Relaxed structures: amorphous Zn51Ge30Si19 oxide

A learned potential made each cell by melting and quenching, and DFT then relaxed it at 0 K.

A cell of the glass, with its volume free (Ge12O61Si8Zn21), relaxed in r2SCAN+rVV10:
102
Lattice="10.8885 0 0 0 10.8885 0 0 0 10.8885" pbc="T T T"
O 3.38 0.378 0.125
O 3.695 8.293 0.197
Zn 1.601 8.421 0.315
O 0.963 10.31 0.28
Si 1.822 0.791 0.427
O 8.304 3.932 0.37
Zn 6.931 6.055 0.545
O 8.502 9.435 0.729
O 8.677 6.6 0.956
Ge 8.53 2.361 1.148
O 2.651 4.189 1.147
Zn 9.786 5.043 1.063
Si 1.456 5.274 1.163
O 5.436 5.197 1.312
O 2.099 6.742 1.467
Ge 9.176 8.144 1.663
O 10.148 2.307 1.796
O 0.008 8.215 1.78
O 2.092 1.174 2.05
Zn 3.723 7.719 2.119
O 4.919 0.665 2.329
O 7.2 2.305 2.265
O 0.376 5.127 2.397
O 2.965 9.366 2.714
Ge 3.331 0.121 2.843
Zn 2.545 3.103 2.775
Si 5.164 4.974 2.922
Zn 0.826 7.082 3.115
Ge 6.321 1.114 3.233
O 4.437 3.543 3.161
O 7.383 10.622 3.242
O 8.534 8.039 3.31
O 4.284 6.304 3.439
Ge 10.411 2.74 3.519
O 9.193 4.01 3.724
O 6.506 5.081 3.845
O 1.148 2.871 4.035
O 9.683 1.317 4.309
Ge 7.907 9.34 4.278
O 3.328 0.893 4.462
Zn 7.497 3.54 4.582
O 2.405 7.587 4.646
O 6.143 2.002 4.736
O 10.823 6.905 4.859
Zn 9.772 5.335 5.042
Zn 4.379 3.055 5.119
O 2.977 4.528 5.141
Zn 6.591 6.657 5.081
Ge 3.472 6.213 5.277
O 6.707 8.588 5.262
O 0.772 10.642 5.277
Si 10.14 0.325 5.505
O 9.015 10.004 5.53
Ge 2.288 0.467 5.833
O 8.179 5.93 6.007
Ge 1.148 7.523 5.962
O 10.599 3.935 6.163
O 4.982 6.333 6.184
Zn 1.604 3.791 6.287
O 7.979 2.962 6.405
O 2.275 1.942 6.724
O 3.134 10.074 6.703
O 2.262 6.442 6.808
O 5.766 10.815 6.842
O 10.104 1.115 6.922
Zn 6.376 1.878 6.938
O 4.968 3.314 7.001
Ge 9.595 2.808 7.052
Zn 7.233 9.543 7.05
O 0.367 8.512 7.16
Si 4.452 10.272 7.645
Zn 5.366 5.118 7.7
Ge 8.28 6.389 7.689
O 7.579 7.928 7.975
Zn 3.452 2.737 8.159
O 2.056 4.096 8.319
O 9.96 6.458 8.267
O 4.714 8.88 8.45
O 4.145 0.667 8.629
O 7.182 5.292 8.582
Si 10.816 7.847 8.623
O 9.772 3.244 8.731
Zn 2.263 5.951 8.74
O 7.059 2.111 8.823
O 7.7 10.412 8.86
Zn 7.995 3.726 9.312
O 4.259 6.005 9.338
O 1.291 7.475 9.435
Zn 0.652 3.484 9.548
O 9.924 8.872 9.451
Si 7.314 0.801 9.714
Ge 4.724 7.735 9.819
Zn 7.888 8.68 9.816
O 4.369 2.745 10.025
Si 4.507 1.136 10.172
O 1.223 1.933 10.431
O 6.343 7.608 10.467
O 5.966 0.59 10.613
O 0.521 5.08 10.73
Zn 10.001 10.379 10.724
O 8.584 1.105 10.77
Zn 4.184 4.452 10.86

A cell of the glass, with its volume free (Ge12O58Si7Zn20), relaxed in r2SCAN+rVV10:
97
Lattice="10.6239 0 0 0 10.6239 0 0 0 10.6239" pbc="T T T"
O 9.972 6.426 0.052
Zn 10.237 4.396 0.431
Ge 9.405 9.172 0.434
O 8.999 0.219 0.629
O 8.278 4.634 0.692
Ge 8.357 6.443 0.745
Zn 1.077 7.099 0.668
O 2.655 10.597 0.676
Si 3.744 1.17 0.822
O 3.167 2.634 1.027
O 0.367 8.86 1.098
O 1.63 5.326 1.22
O 8.148 8.21 1.195
O 7.508 2.156 1.307
Si 8.236 0.858 1.897
O 5.63 4.488 1.869
O 0.162 3.361 2.067
Zn 7.441 3.818 2.246
Zn 1.596 9.879 2.167
O 4.35 0.876 2.384
O 5.225 8.535 2.639
O 7.135 10.492 2.571
O 8.276 6.347 2.726
Ge 1.446 4.703 2.841
Ge 5.448 10.241 2.914
O 9.354 1.109 3.043
Zn 6.99 7.754 3.166
O 1.475 0.812 3.263
Ge 0.267 2.099 3.305
O 3.177 5.555 3.346
Ge 4.816 4.84 3.369
O 0.106 5.647 3.52
O 2.252 8.491 3.452
Zn 3.902 7.494 3.693
Zn 3.173 1.692 3.842
O 8.493 4.038 3.838
O 1.761 3.322 3.919
Si 9.149 5.547 3.884
O 5.72 6.195 4.089
O 4.793 3.33 4.322
O 5.195 10.57 4.628
O 10.322 9.013 4.68
O 7.283 8.707 4.913
Ge 1.349 8.55 4.981
Zn 9.727 0.158 5.128
O 10.372 2.094 5.068
Zn 8.503 2.828 5.304
O 8.926 6.151 5.363
O 7.845 0.846 5.506
O 1.394 6.813 5.578
Ge 6.635 10.221 5.598
O 3.054 1.898 5.782
O 4.118 7.288 5.858
Zn 1.303 3.061 5.969
Zn 8.749 8.034 5.97
Ge 4.231 3.25 6.06
Zn 6.064 6.432 6.073
O 2.32 9.559 6.053
O 2.9 4.483 6.232
Ge 2.818 6.227 6.428
O 5.536 4.652 6.713
Zn 10.354 5.977 6.849
Zn 4.075 9.056 6.851
O 7.759 3.148 6.975
O 5.895 9.841 7.13
O 9.551 10.308 7.124
O 0.004 4.172 7.17
Zn 2.168 0.476 7.324
O 5.161 2.356 7.287
O 10.196 7.813 7.273
O 7.195 7.276 7.424
Si 6.335 3.494 7.625
Zn 8.489 1.203 7.67
O 1.197 2.042 7.753
O 2.37 6.443 8.101
Si 10.251 9.206 8.114
Si 0.177 3.097 8.437
O 3.804 10.309 8.409
O 4.719 7.35 8.565
O 1.064 9.744 8.571
O 6.97 1.104 8.803
Ge 6.444 7.713 8.944
Ge 5.546 0.086 8.951
O 9.436 2.407 8.979
O 6.49 3.821 9.193
Si 3.448 6.658 9.318
O 9.229 8.925 9.355
O 0.848 3.866 9.691
O 6.23 9.246 9.739
Zn 2.537 9.498 9.754
Zn 7.732 2.509 10.022
O 3.898 5.247 9.954
O 6.853 6.556 10.266
O 4.965 0.985 10.424
O 2.73 7.654 10.37
Zn 2.537 4.016 10.582
Zn 5.71 4.896 10.562

A cell of the glass, with its volume free (Ge12O61Si8Zn21), relaxed in r2SCAN+rVV10:
102
Lattice="10.9493 0 0 0 10.9493 0 0 0 10.9493" pbc="T T T"
O 4.433 3.598 0.343
Zn 5.93 4.876 0.376
Ge 2.206 9.77 0.38
O 2.675 8.119 0.544
O 2.572 5.362 0.695
Zn 0.487 3.213 0.773
O 7.568 3.913 0.861
O 10.52 7.271 0.911
O 8.592 9.556 0.882
Zn 9.288 0.407 1.095
Zn 1.322 6.719 1.132
O 10.921 1.369 1.319
O 7.924 6.843 1.277
Zn 4.174 7.453 1.541
O 5.823 8.558 1.517
Zn 8.869 5.151 1.587
Ge 9.196 8.103 1.601
O 2.139 2.774 1.905
O 10.683 4.496 1.897
O 5.175 5.816 1.912
O 2.282 10.609 1.921
Zn 6.551 10.211 2.018
Zn 3.74 4.304 2.118
Ge 1.479 1.184 2.213
O 7.788 0.71 2.377
Zn 6.52 6.975 2.758
O 1.005 6.323 3.215
O 8.76 8.208 3.346
O 5.021 10.679 3.33
Si 10.858 5.064 3.419
O 3.364 7.739 3.394
O 4.079 2.443 3.737
O 9.298 5.417 3.702
Si 7.851 1.131 3.949
O 10.379 10.367 3.867
O 1.353 1.204 3.987
O 3.341 4.881 4.031
Si 4.936 1.12 4.154
Ge 2.524 6.457 4.192
O 6.407 1.817 4.299
Zn 4.513 9.012 4.309
Zn 2.24 3.069 4.386
O 8.947 2.19 4.451
O 6.055 7.716 4.515
O 0.55 4.171 4.609
O 6.526 5.015 4.556
Ge 9.065 9.421 4.561
Zn 5.079 3.81 4.808
Zn 8.372 4.164 4.822
O 7.829 10.644 4.783
Si 0.634 10.91 4.843
O 1.649 9.751 5.135
O 4.4 0.774 5.632
Ge 6.408 6.417 5.634
O 2.033 6.661 5.868
O 9.39 8.706 6.116
O 0.025 0.687 6.158
O 3.967 9.158 6.2
O 8.013 6.512 6.301
O 2.366 3.285 6.415
Zn 1.199 4.907 6.38
Zn 9.381 1.846 6.474
Zn 2.052 8.544 6.518
O 5.468 3.18 6.699
O 8.317 3.717 6.668
Si 4.169 10.644 6.772
O 5.234 6.025 6.915
Zn 1.287 1.804 7.073
Si 8.405 7.864 7.138
O 6.932 8.578 7.287
O 7.737 1.275 7.527
Ge 7.022 2.884 7.465
O 2.927 0.341 7.613
O 10.727 2.912 7.628
Zn 3.856 3.444 7.611
O 5.345 10.602 7.881
O 0.44 5.543 8.099
O 1.124 8.836 8.241
Si 5.917 9.182 8.407
Zn 10.905 7.343 8.519
O 9.067 7.506 8.536
O 9.633 10.358 8.512
Ge 4.98 6.373 8.628
O 4.688 8.123 8.706
Ge 10.89 4.054 8.885
O 3.68 5.119 8.879
Ge 0.26 10.21 9.045
Zn 7.987 0.103 9.11
O 1.107 0.879 9.09
Si 2.759 0.887 9.167
O 3.349 2.389 9.214
O 6.866 3.434 9.162
O 6.78 9.546 9.717
O 6.135 6.263 9.933
O 1.309 3.721 10.019
O 9.641 3.997 10.124
O 3.248 10.763 10.269
Ge 8.103 3.076 10.368
Ge 3.062 4.19 10.365
O 8.422 1.387 10.535
O 0.542 9.797 10.755
Zn 6.837 7.958 10.857

A cell of the glass, with its volume free (Ge12O61Si8Zn21), relaxed in r2SCAN+rVV10:
102
Lattice="10.8442 0 0 0 10.8442 0 0 0 10.8442" pbc="T T T"
Zn 3.7 1.19 0.099
O 9.609 5.364 0.134
Zn 4.368 7.15 0.112
O 2.349 7.606 0.165
O 4.567 3.411 0.294
O 10.189 1.907 0.434
O 7.25 4.251 0.351
O 1.349 4.917 0.509
Zn 2.671 3.646 0.944
Ge 5.673 4.502 1.127
Ge 10.275 8.727 1.07
O 5.196 0.45 1.177
O 8.545 8.761 1.224
O 5.474 6.232 1.305
Ge 6.858 10.838 1.332
O 2.757 1.882 1.704
O 10.799 7.162 1.803
Ge 9.73 5.744 1.876
Zn 9.434 2.318 2.136
O 0.582 9.648 2.09
O 7.807 1.073 2.417
O 6.49 9.467 2.419
O 3.294 4.645 2.504
O 8.204 6.411 2.49
Zn 1.532 0.739 2.613
O 10.16 4.207 2.595
O 5.897 3.964 2.801
Ge 7.792 8.232 2.818
O 2.724 7.241 2.88
O 2.842 10.108 2.945
Ge 1.817 8.711 3.033
Zn 4.163 2.854 3.104
Zn 4.717 10.457 3.064
O 10.825 1.577 3.513
Si 2.798 5.743 3.539
Zn 6.455 5.644 3.577
O 9.115 9.243 3.662
O 5.34 1.425 3.869
Ge 7.048 1.475 4.033
Zn 0.764 3.358 3.968
O 8.123 2.889 4.125
O 6.721 7.542 4.13
O 1.387 5.242 4.204
Zn 9.698 0.466 4.53
O 2.683 2.744 4.454
O 0.867 8.414 4.489
O 3.976 5.845 4.687
Si 10.135 8.633 4.787
O 4.724 9.799 4.947
O 9.526 7.17 4.988
O 7.863 0.407 5.16
O 7.459 5.161 5.309
Zn 10.823 5.807 5.268
Si 8.294 3.795 5.472
Zn 5.616 8.315 5.633
O 2.031 10.771 5.736
O 9.89 4.019 5.759
Zn 7.849 6.928 5.883
O 10.059 9.815 5.946
Ge 3.116 2.629 6.124
Ge 3.695 10.591 6.12
Ge 3.862 5.792 6.444
O 4.266 1.383 6.582
O 7.567 2.906 6.645
O 5.209 6.792 6.832
Zn 8.168 10.067 6.767
O 3.84 4.081 6.899
O 2.341 6.481 6.926
O 7.219 8.42 6.883
O 1.591 2.51 6.954
O 10.622 6.299 7.123
Zn 0.84 10.258 7.124
O 3.975 9.511 7.488
Zn 10.28 4.465 7.723
Si 1.073 6.992 7.813
O 1.153 8.582 8.04
Ge 7.064 3.486 8.217
O 8.538 0.242 8.352
Zn 6.282 7.321 8.389
Si 1.409 2.18 8.549
O 5.845 4.628 8.577
O 0.747 0.685 8.664
O 8.538 4.393 8.718
O 0.321 3.326 8.94
O 5.86 10.626 8.873
Si 4.523 9.708 9.006
Si 7.222 0.555 9.229
O 6.812 2.111 9.239
Zn 4.129 3.913 9.194
O 0.917 6.292 9.26
O 2.794 2.378 9.404
O 4.996 8.27 9.55
O 7.615 6.971 9.66
O 3.43 5.625 9.836
Zn 1.737 9.174 9.891
O 3.341 10.336 9.935
Zn 10.054 0.474 9.96
Ge 8.032 5.412 10.142
Si 1.999 6.102 10.433
O 10.691 9.449 10.389
O 7.776 0.123 10.711
Zn 10.723 3.67 10.784
